Relaxed surfaces of Hf4C3 (Pm-3m)

Miller indices refer to the conventional cell with roughly a = 4.6 Å. A slab's termination, or an adsorbate's site, needn't be the most stable one. Unless it was free, the lattice is the bulk crystal's, which may come from another functional.

A (100) slab with Hf4 beyond the crystal's formula (12 C and 20 Hf atoms), relaxed in r2SCAN:
32
Lattice="6.5356 0 0 0 6.5356 0 0 0 24.2427" pbc="T T F"
C 0 0 7.47
Hf 1.58 1.58 7.626
Hf 4.955 1.58 7.626
Hf 1.58 4.955 7.626
Hf 4.955 4.955 7.626
Hf 3.268 0 9.823
C 1.639 1.639 9.783
C 4.897 1.639 9.783
Hf 0 3.268 9.823
C 1.639 4.897 9.783
C 4.897 4.897 9.783
Hf 0 0 9.901
Hf 3.268 3.268 9.907
C 0 0 12.121
Hf 1.631 1.631 12.121
Hf 4.905 1.631 12.121
C 3.268 3.268 12.121
Hf 1.631 4.905 12.121
Hf 4.905 4.905 12.121
Hf 0 0 14.342
Hf 3.268 3.268 14.336
Hf 3.268 0 14.419
Hf 0 3.268 14.419
C 1.639 1.639 14.46
C 4.897 1.639 14.46
C 1.639 4.897 14.46
C 4.897 4.897 14.46
Hf 1.58 1.58 16.617
Hf 4.955 1.58 16.617
Hf 1.58 4.955 16.617
Hf 4.955 4.955 16.617
C 0 0 16.773

A (100) slab with C2Hf6 beyond the crystal's formula (8 C and 14 Hf atoms), relaxed in r2SCAN:
22
Lattice="4.6214 0 0 0 4.6214 0 0 0 28.8641" pbc="T T F"
Hf 2.311 0 7.66
Hf 0 2.311 7.66
C 2.311 0 9.79
C 0 2.311 9.79
Hf 2.311 2.311 9.765
Hf 0 0 9.909
C 0 0 12.101
Hf 2.311 0 12.134
Hf 0 2.311 12.134
Hf 0 0 14.432
C 2.311 0 14.432
C 0 2.311 14.432
Hf 2.311 2.311 14.432
Hf 2.311 0 16.73
Hf 0 2.311 16.73
C 0 0 16.763
Hf 0 0 18.955
C 2.311 0 19.074
C 0 2.311 19.074
Hf 2.311 2.311 19.099
Hf 2.311 0 21.205
Hf 0 2.311 21.205

A (100) slab with CHf8 beyond the crystal's formula (16 C and 28 Hf atoms), relaxed in r2SCAN:
44
Lattice="6.5356 0 0 0 6.5356 0 0 0 28.8641" pbc="T T F"
C 0.004 6.532 7.425
Hf 1.588 1.619 7.647
Hf 4.969 1.567 7.579
Hf 4.916 4.948 7.647
Hf 1.548 4.987 7.557
Hf 3.301 0.032 9.739
Hf 6.504 3.235 9.739
C 1.634 1.644 9.797
C 4.9 1.636 9.832
C 4.892 4.902 9.797
Hf 6.507 0.028 9.878
Hf 3.306 3.23 9.869
Hf 1.634 1.632 12.116
Hf 4.904 1.632 12.127
C 3.248 3.287 12.094
Hf 4.904 4.901 12.116
C 0.021 6.515 12.115
Hf 1.63 4.906 12.197
Hf 0 0 14.432
Hf 3.268 0 14.432
C 1.635 1.635 14.432
C 4.901 1.635 14.44
Hf 0 3.268 14.432
Hf 3.268 3.268 14.432
C 1.635 4.901 14.425
C 4.9 4.9 14.432
C 6.515 0.021 16.749
Hf 1.632 1.634 16.748
Hf 4.906 1.63 16.667
Hf 1.632 4.904 16.737
Hf 4.901 4.904 16.748
C 3.287 3.248 16.77
Hf 3.23 3.306 18.996
C 1.636 4.9 19.032
Hf 0.028 6.507 18.986
C 1.644 1.634 19.067
Hf 0.032 3.301 19.125
C 4.902 4.892 19.067
Hf 3.235 6.504 19.125
Hf 1.619 1.588 21.217
Hf 4.948 4.916 21.217
Hf 4.987 1.548 21.307
Hf 1.567 4.969 21.285
C 6.532 0.004 21.439

A (100) slab with CHf2 beyond the crystal's formula (7 C and 10 Hf atoms), relaxed in r2SCAN:
17
Lattice="4.6214 0 0 0 4.6214 0 0 0 24.2427" pbc="T T F"
C 0 0 7.374
Hf 2.311 0 7.622
Hf 0 2.311 7.622
C 2.311 0 9.788
C 0 2.311 9.788
Hf 2.311 2.311 9.836
Hf 0 0 9.876
C 0 0 12.121
Hf 2.311 0 12.121
Hf 0 2.311 12.121
Hf 0 0 14.367
Hf 2.311 2.311 14.407
C 2.311 0 14.455
C 0 2.311 14.455
Hf 2.311 0 16.621
Hf 0 2.311 16.621
C 0 0 16.868

A (100) slab with C2Hf2 beyond the crystal's formula (8 C and 10 Hf atoms), relaxed in r2SCAN:
18
Lattice="4.6214 0 0 0 4.6214 0 0 0 24.2427" pbc="T T F"
Hf 2.311 2.311 7.425
C 2.311 0 7.478
C 0 2.311 7.478
Hf 0 0 7.6
C 0 0 9.774
Hf 2.311 0 9.828
Hf 0 2.311 9.828
Hf 0 0 12.121
C 2.311 0 12.121
C 0 2.311 12.121
Hf 2.311 2.311 12.121
Hf 2.311 0 14.415
Hf 0 2.311 14.415
C 0 0 14.469
Hf 0 0 16.643
C 2.311 0 16.765
C 0 2.311 16.765
Hf 2.311 2.311 16.818
